Relaxed structures from a DFT study of the Σ11 (113)[1-10] symmetric tilt grain boundary in bcc Mo

They can include metastable forms and reference structures, such as a clean host or a free molecule. Learned potentials proposed many of the starting structures, and made any amorphous part.

One form of the boundary (Mo56), relaxed in r2SCAN:
{"group": "Cmc2_1", "cell": {"a": 4.456, "b": 14.778, "c": 27.151}, "sites": [["Mo", "4a", 0, 0.0015, 0.825], ["Mo", "4a", 0, 0.0033, 0.0203], ["Mo", "4a", 0, 0.0046, 0.2173], ["Mo", "4a", 0, 0.0843, 0.6248], ["Mo", "4a", 0, 0.0869, 0.4319], ["Mo", "4a", 0, 0.0918, 0.9163], ["Mo", "4a", 0, 0.0934, 0.1084], ["Mo", "4a", 0, 0.1735, 0.3477], ["Mo", "4a", 0, 0.1782, 0.5379], ["Mo", "4a", 0, 0.1794, 0.1908], ["Mo", "4a", 0, 0.1806, 0.7225], ["Mo", "4a", 0, 0.1851, 0.8174], ["Mo", "4a", 0, 0.1855, 0.0024], ["Mo", "4a", 0, 0.2645, 0.2694], ["Mo", "4a", 0, 0.27, 0.4505], ["Mo", "4a", 0, 0.2707, 0.6412], ["Mo", "4a", 0, 0.2774, 0.8983], ["Mo", "4a", 0, 0.2775, 0.0895], ["Mo", "4a", 0, 0.3611, 0.5559], ["Mo", "4a", 0, 0.363, 0.3649], ["Mo", "4a", 0, 0.3679, 0.9845], ["Mo", "4a", 0, 0.3687, 0.7786], ["Mo", "4a", 0, 0.3694, 0.1757], ["Mo", "4a", 0, 0.4515, 0.6649], ["Mo", "4a", 0, 0.4517, 0.468], ["Mo", "4a", 0, 0.4528, 0.271], ["Mo", "4a", 0, 0.4584, 0.8773], ["Mo", "4a", 0, 0.4585, 0.0726]]}

One form of the boundary (Mo52), relaxed in r2SCAN:
{"group": "Cmc2_1", "cell": {"a": 4.456, "b": 14.778, "c": 25.258}, "sites": [["Mo", "4a", 0, 0.0016, 0.3246], ["Mo", "4a", 0, 0.0036, 0.7224], ["Mo", "4a", 0, 0.0046, 0.5232], ["Mo", "4a", 0, 0.0879, 0.9121], ["Mo", "4a", 0, 0.0893, 0.116], ["Mo", "4a", 0, 0.0961, 0.6356], ["Mo", "4a", 0, 0.0988, 0.4296], ["Mo", "4a", 0, 0.1784, 0.0039], ["Mo", "4a", 0, 0.1796, 0.2144], ["Mo", "4a", 0, 0.1862, 0.7626], ["Mo", "4a", 0, 0.1865, 0.5425], ["Mo", "4a", 0, 0.1872, 0.3301], ["Mo", "4a", 0, 0.2682, 0.0993], ["Mo", "4a", 0, 0.2689, 0.8864], ["Mo", "4a", 0, 0.2762, 0.4475], ["Mo", "4a", 0, 0.2772, 0.658], ["Mo", "4a", 0, 0.3545, 0.1903], ["Mo", "4a", 0, 0.3584, 0.9857], ["Mo", "4a", 0, 0.3619, 0.359], ["Mo", "4a", 0, 0.3654, 0.7722], ["Mo", "4a", 0, 0.3673, 0.5609], ["Mo", "4a", 0, 0.4465, 0.2745], ["Mo", "4a", 0, 0.4478, 0.8748], ["Mo", "4a", 0, 0.4505, 0.08], ["Mo", "4a", 0, 0.4559, 0.6716], ["Mo", "4a", 0, 0.4603, 0.4674]]}

One form of the boundary (Mo106), relaxed in r2SCAN:
106
Lattice="8.9117 0 0 -2.2279 7.3892 0 0 0 25.7128" pbc="T T T"
Mo 0.025 4.729 0.101
Mo 4.471 4.744 0.08
Mo 0.025 2.083 0.599
Mo 4.469 2.089 0.61
Mo 2.226 6.788 1.021
Mo 6.727 6.806 0.978
Mo 6.704 4.062 1.473
Mo 2.245 4.059 1.564
Mo 6.703 1.429 1.989
Mo 2.242 1.472 2.035
Mo 4.467 6.101 2.274
Mo 0.068 6.12 2.373
Mo 4.555 3.403 3.184
Mo -0.119 3.333 3.281
Mo -0.015 0.748 3.418
Mo 4.497 0.723 3.422
Mo 6.903 5.423 3.629
Mo 2.087 5.284 3.815
Mo 2.218 2.706 4.596
Mo 2.24 0.04 4.706
Mo 4.481 5.998 4.741
Mo 6.677 1.282 4.863
Mo 6.611 3.822 5.497
Mo 2.244 6.707 5.995
Mo 6.658 6.68 5.995
Mo 0.05 2.008 6.169
Mo 4.35 1.958 6.193
Mo 0.056 4.656 6.473
Mo 4.363 4.576 6.818
Mo 6.676 0 7.348
Mo -0.022 7.347 7.346
Mo 2.19 2.642 7.65
Mo 6.684 2.624 7.732
Mo 2.196 5.301 8.217
Mo 6.67 5.292 8.22
Mo -0.022 0.629 8.701
Mo 4.44 0.642 8.705
Mo -0.008 3.309 9.073
Mo 4.431 3.289 9.138
Mo -0.017 5.974 9.603
Mo 4.436 5.976 9.638
Mo 2.203 1.31 10.112
Mo 6.676 1.297 10.127
Mo 2.205 3.972 10.57
Mo 6.672 3.973 10.572
Mo 6.669 6.645 11.039
Mo 2.206 6.658 11.048
Mo -0.016 1.954 11.514
Mo 4.435 1.962 11.535
Mo -0.011 4.642 11.982
Mo 4.433 4.647 12.019
Mo -0.017 7.298 12.44
Mo 4.431 7.312 12.469
Mo 2.213 2.645 12.936
Mo 6.658 2.661 12.958
Mo 2.215 5.3 13.467
Mo 6.659 5.306 13.455
Mo -0.043 0.584 13.835
Mo 4.458 0.601 13.878
Mo -0.02 3.327 14.329
Mo 4.438 3.33 14.42
Mo -0.019 5.961 14.846
Mo 4.441 5.918 14.891
Mo 2.217 1.288 15.13
Mo 6.616 1.27 15.23
Mo 2.129 3.986 16.04
Mo 6.803 4.056 16.137
Mo 6.699 6.641 16.274
Mo 2.187 6.666 16.278
Mo -0.22 1.966 16.485
Mo 4.597 2.105 16.672
Mo 4.466 4.683 17.452
Mo 2.203 1.391 17.598
Mo 4.444 7.349 17.563
Mo 0.007 6.107 17.72
Mo 0.073 3.567 18.354
Mo 0.026 0.71 18.851
Mo 4.439 0.682 18.852
Mo 2.333 5.431 19.049
Mo 6.634 5.381 19.026
Mo 6.628 2.733 19.329
Mo 2.32 2.813 19.675
Mo 2.235 0 20.205
Mo 6.705 0.042 20.202
Mo 4.493 4.747 20.507
Mo -0.001 4.766 20.588
Mo 0.014 2.097 21.077
Mo 4.488 2.088 21.073
Mo 2.244 6.747 21.562
Mo 6.706 6.76 21.558
Mo 6.692 4.08 21.929
Mo 2.253 4.1 21.995
Mo 2.248 1.413 22.495
Mo 6.701 1.415 22.46
Mo 0.008 6.092 22.984
Mo 4.481 6.079 22.968
Mo 0.012 3.416 23.428
Mo 4.479 3.418 23.427
Mo 0.015 0.744 23.895
Mo 4.478 0.731 23.904
Mo 2.249 5.427 24.391
Mo 6.7 5.435 24.37
Mo 6.695 2.747 24.838
Mo 2.25 2.743 24.875
Mo 2.253 0.077 25.325
Mo 6.701 0.092 25.297

One form of the boundary (Mo110), relaxed in r2SCAN:
110
Lattice="4.4559 0 0 0 14.7784 0 0 0 26.7005" pbc="T T T"
Mo 2.228 3.159 0.183
Mo 0 10.512 0.331
Mo 2.228 0.443 0.687
Mo 0 7.852 0.789
Mo 0 5.195 1.138
Mo 2.228 12.521 1.265
Mo 0 2.465 1.585
Mo 2.228 9.855 1.803
Mo 0 14.566 2.098
Mo 2.228 7.206 2.195
Mo 2.228 4.532 2.501
Mo 0 11.864 2.701
Mo 2.228 1.751 2.987
Mo 0 9.19 3.267
Mo 0 6.547 3.595
Mo 2.228 13.923 3.55
Mo 0 3.799 3.858
Mo 2.228 11.157 4.163
Mo 0 1.12 4.572
Mo 2.228 8.535 4.733
Mo 2.228 5.798 4.921
Mo 0 13.282 4.892
Mo 2.228 3.03 5.104
Mo 0 10.621 5.818
Mo 0 7.952 6.142
Mo 2.228 0.671 6.182
Mo 0 4.985 6.179
Mo 2.228 12.712 6.266
Mo 2.228 3.753 7.345
Mo 2.228 6.386 7.52
Mo 0 13.609 7.524
Mo 0 1.552 7.699
Mo 2.228 9.01 7.664
Mo 2.228 11.556 8.433
Mo 0 4.263 8.636
Mo 0 6.993 8.828
Mo 2.228 14.335 8.853
Mo 0 9.616 9.106
Mo 2.228 2.178 9.376
Mo 0 12.288 9.775
Mo 2.228 4.978 9.969
Mo 2.228 7.656 10.237
Mo 0 0.235 10.253
Mo 2.228 10.282 10.665
Mo 0 2.895 10.818
Mo 2.228 12.985 11.189
Mo 0 5.648 11.315
Mo 2.228 0.898 11.708
Mo 0 8.284 11.655
Mo 0 10.943 12.095
Mo 2.228 3.594 12.251
Mo 0 13.646 12.596
Mo 2.228 6.288 12.733
Mo 2.228 8.925 13.074
Mo 0 1.575 13.157
Mo 2.228 11.619 13.533
Mo 0 4.266 13.682
Mo 2.228 14.335 14.037
Mo 0 6.927 14.139
Mo 0 9.583 14.489
Mo 2.228 2.257 14.615
Mo 0 12.314 14.935
Mo 2.228 4.923 15.153
Mo 0 0.212 15.448
Mo 2.228 7.573 15.546
Mo 2.228 10.247 15.851
Mo 0 2.914 16.052
Mo 2.228 13.027 16.338
Mo 0 5.589 16.617
Mo 2.228 0.855 16.901
Mo 0 8.231 16.945
Mo 0 10.98 17.208
Mo 2.228 3.621 17.514
Mo 0 13.658 17.923
Mo 2.228 6.243 18.083
Mo 0 1.497 18.242
Mo 2.228 8.981 18.271
Mo 2.228 11.749 18.454
Mo 0 4.158 19.168
Mo 0 6.826 19.492
Mo 0 9.793 19.53
Mo 2.228 14.107 19.532
Mo 2.228 2.066 19.616
Mo 2.228 11.025 20.695
Mo 0 1.169 20.874
Mo 2.228 8.393 20.871
Mo 2.228 5.768 21.015
Mo 0 13.226 21.05
Mo 2.228 3.223 21.783
Mo 0 10.515 21.987
Mo 2.228 0.444 22.203
Mo 0 7.786 22.179
Mo 0 5.162 22.457
Mo 2.228 12.601 22.727
Mo 0 2.491 23.126
Mo 2.228 9.8 23.319
Mo 2.228 7.123 23.587
Mo 0 14.543 23.604
Mo 2.228 4.496 24.015
Mo 0 11.884 24.168
Mo 2.228 1.793 24.539
Mo 0 9.13 24.666
Mo 0 6.495 25.005
Mo 2.228 13.88 25.058
Mo 0 3.835 25.445
Mo 2.228 11.184 25.601
Mo 0 1.133 25.946
Mo 2.228 8.49 26.084
Mo 2.228 5.853 26.424
Mo 0 13.203 26.507

The boundary's supercell (Mo168), relaxed in r2SCAN:
168
Lattice="6.6838 7.3892 0 -6.6838 7.3892 0 0 0 27.1508" pbc="T T T"
Mo -3.34 6.436 0.066
Mo 1.115 6.436 0.066
Mo 5.571 6.436 0.066
Mo -3.34 3.743 0.551
Mo 1.115 3.743 0.551
Mo -1.112 11.132 0.551
Mo -5.568 8.45 1.03
Mo -1.113 8.45 1.03
Mo 3.343 8.45 1.03
Mo -1.113 5.746 1.519
Mo 3.343 5.746 1.519
Mo 1.115 13.135 1.519
Mo -1.113 3.078 1.973
Mo -3.34 10.467 1.973
Mo 1.115 10.467 1.973
Mo -3.34 7.793 2.431
Mo 1.115 7.793 2.431
Mo 5.571 7.793 2.431
Mo -3.34 5.069 2.939
Mo 1.115 5.07 2.939
Mo -1.113 12.459 2.94
Mo 1.115 2.441 3.391
Mo -1.113 9.831 3.391
Mo 3.343 9.83 3.391
Mo -5.569 7.077 3.835
Mo -1.113 7.077 3.834
Mo 3.343 7.077 3.835
Mo -1.113 4.403 4.478
Mo 3.343 4.403 4.479
Mo 1.115 11.793 4.479
Mo -1.113 1.756 4.772
Mo -3.341 9.145 4.772
Mo 1.115 9.145 4.772
Mo -3.341 6.338 5.181
Mo 1.115 6.338 5.181
Mo 5.571 6.338 5.181
Mo -3.341 3.754 5.891
Mo 1.115 3.754 5.891
Mo -1.113 11.143 5.892
Mo -5.569 8.41 6.042
Mo -1.113 8.41 6.042
Mo 3.343 8.41 6.042
Mo -3.342 7.583 7.316
Mo 1.114 7.583 7.316
Mo 5.57 7.583 7.316
Mo -1.114 2.988 7.358
Mo -3.342 10.376 7.358
Mo 1.114 10.377 7.358
Mo -1.114 5.626 7.546
Mo 3.341 5.625 7.542
Mo 1.115 13.015 7.543
Mo -5.57 8.346 8.621
Mo -1.114 8.346 8.621
Mo 3.342 8.346 8.621
Mo 1.114 3.667 8.824
Mo -1.115 11.056 8.823
Mo 3.341 11.056 8.824
Mo -3.343 6.253 9.447
Mo 1.113 6.253 9.447
Mo 5.569 6.253 9.447
Mo -1.115 1.664 9.906
Mo -3.343 9.053 9.906
Mo 1.113 9.053 9.906
Mo -1.115 4.306 10.239
Mo 3.341 4.306 10.238
Mo 1.113 11.695 10.238
Mo -5.571 6.981 10.817
Mo -1.115 6.981 10.817
Mo 3.341 6.981 10.817
Mo 1.113 2.333 11.299
Mo -1.115 9.723 11.299
Mo 3.341 9.722 11.299
Mo -3.343 4.974 11.729
Mo 1.113 4.974 11.729
Mo -1.115 12.364 11.729
Mo -3.343 7.685 12.233
Mo 1.113 7.685 12.233
Mo 5.569 7.685 12.233
Mo -1.115 2.977 12.707
Mo -3.343 10.366 12.707
Mo 1.113 10.367 12.707
Mo -1.115 5.645 13.153
Mo 3.341 5.645 13.153
Mo 1.113 13.034 13.153
Mo -5.571 8.343 13.642
Mo -1.115 8.342 13.642
Mo 3.34 8.343 13.642
Mo 1.112 3.646 14.127
Mo -1.115 11.035 14.127
Mo 3.34 11.036 14.127
Mo -3.343 6.328 14.606
Mo 1.113 6.328 14.606
Mo 5.568 6.328 14.606
Mo -1.115 1.643 15.095
Mo -3.343 9.033 15.095
Mo 1.113 9.033 15.095
Mo -1.115 4.311 15.549
Mo 3.34 4.311 15.549
Mo 1.113 11.7 15.549
Mo -5.571 6.985 16.006
Mo -1.115 6.985 16.006
Mo 3.34 6.985 16.006
Mo 1.113 2.32 16.515
Mo -1.115 9.709 16.515
Mo 3.34 9.709 16.515
Mo -3.343 4.948 16.966
Mo 1.113 4.948 16.967
Mo -1.115 12.337 16.966
Mo -3.343 7.701 17.41
Mo 1.113 7.701 17.41
Mo 5.569 7.701 17.41
Mo -1.115 2.986 18.054
Mo -3.343 10.375 18.054
Mo 1.113 10.375 18.054
Mo -1.115 5.633 18.347
Mo 3.341 5.634 18.347
Mo 1.113 13.023 18.347
Mo -5.571 8.441 18.757
Mo -1.115 8.441 18.757
Mo 3.341 8.441 18.757
Mo 1.113 3.635 19.467
Mo -1.115 11.025 19.467
Mo 3.341 11.025 19.466
Mo -3.343 6.368 19.618
Mo 1.113 6.368 19.618
Mo 5.569 6.368 19.618
Mo -1.114 4.402 20.934
Mo 3.342 4.402 20.934
Mo -5.57 7.196 20.892
Mo -1.114 7.196 20.892
Mo 3.342 7.196 20.892
Mo 1.114 11.791 20.934
Mo -1.115 1.764 21.119
Mo -3.341 9.153 21.118
Mo 1.114 9.152 21.121
Mo -3.342 6.433 22.196
Mo 1.114 6.433 22.196
Mo 5.57 6.433 22.196
Mo -3.341 3.723 22.399
Mo 1.115 3.722 22.399
Mo -1.114 11.112 22.399
Mo -5.569 8.525 23.023
Mo -1.113 8.525 23.023
Mo 3.343 8.525 23.023
Mo -1.113 5.726 23.482
Mo 3.343 5.726 23.482
Mo 1.115 13.115 23.482
Mo -1.113 3.083 23.814
Mo -3.341 10.472 23.814
Mo 1.115 10.472 23.814
Mo -3.341 7.797 24.392
Mo 1.115 7.797 24.392
Mo 5.571 7.797 24.392
Mo -3.341 5.056 24.875
Mo 1.115 5.056 24.875
Mo -1.113 12.445 24.875
Mo 1.115 2.415 25.304
Mo -1.113 9.804 25.304
Mo 3.343 9.804 25.304
Mo -5.569 7.094 25.809
Mo -1.113 7.094 25.809
Mo 3.343 7.094 25.809
Mo -1.113 4.412 26.282
Mo 3.343 4.412 26.282
Mo 1.115 11.801 26.282
Mo -1.113 1.744 26.728
Mo -3.341 9.133 26.728
Mo 1.115 9.133 26.728

The cleaved cell (Mo56), relaxed in r2SCAN:
56
Lattice="4.4559 0 0 -2.2279 7.3892 0 0 0 40.1508" pbc="T T F"
Mo 3.343 0.322 7.09
Mo 3.343 2.881 7.512
Mo -1.113 5.587 7.945
Mo 1.115 0.917 8.279
Mo 1.115 3.596 8.736
Mo 1.115 6.337 9.185
Mo 3.343 1.676 9.736
Mo -1.113 4.363 10.185
Mo -1.113 7.028 10.684
Mo 1.115 2.314 11.13
Mo 1.115 4.988 11.614
Mo 3.343 0.281 12.096
Mo 3.343 2.974 12.587
Mo -1.113 5.653 13.051
Mo 1.115 0.96 13.526
Mo 1.115 3.64 13.984
Mo 1.115 6.332 14.463
Mo 3.343 1.639 14.954
Mo -1.113 4.313 15.428
Mo -1.113 6.99 15.879
Mo 1.115 2.313 16.398
Mo 1.115 4.938 16.829
Mo 3.343 0.299 17.281
Mo 3.343 2.975 17.919
Mo -1.113 5.628 18.231
Mo 1.115 1.048 18.633
Mo 1.115 3.625 19.356
Mo 1.115 6.361 19.489
Mo -1.113 4.411 20.801
Mo -1.113 7.197 20.776
Mo 3.343 1.77 20.974
Mo 1.115 6.44 22.065
Mo 1.115 3.724 22.272
Mo 1.115 1.13 22.902
Mo -1.113 5.722 23.368
Mo 3.343 3.082 23.679
Mo 3.343 0.412 24.27
Mo 1.115 5.062 24.752
Mo 1.115 2.416 25.185
Mo -1.113 7.102 25.695
Mo -1.113 4.409 26.168
Mo 3.343 1.748 26.607
Mo 1.115 6.435 27.084
Mo 1.115 3.753 27.567
Mo 1.115 1.059 28.055
Mo -1.113 5.768 28.541
Mo 3.343 3.093 29.014
Mo 3.343 0.425 29.463
Mo 1.115 5.146 29.96
Mo 1.115 2.458 30.414
Mo -1.113 7.116 30.96
Mo -1.113 4.377 31.412
Mo 3.343 1.696 31.868
Mo 1.115 6.372 32.2
Mo 1.115 3.662 32.635
Mo 1.115 1.11 33.061
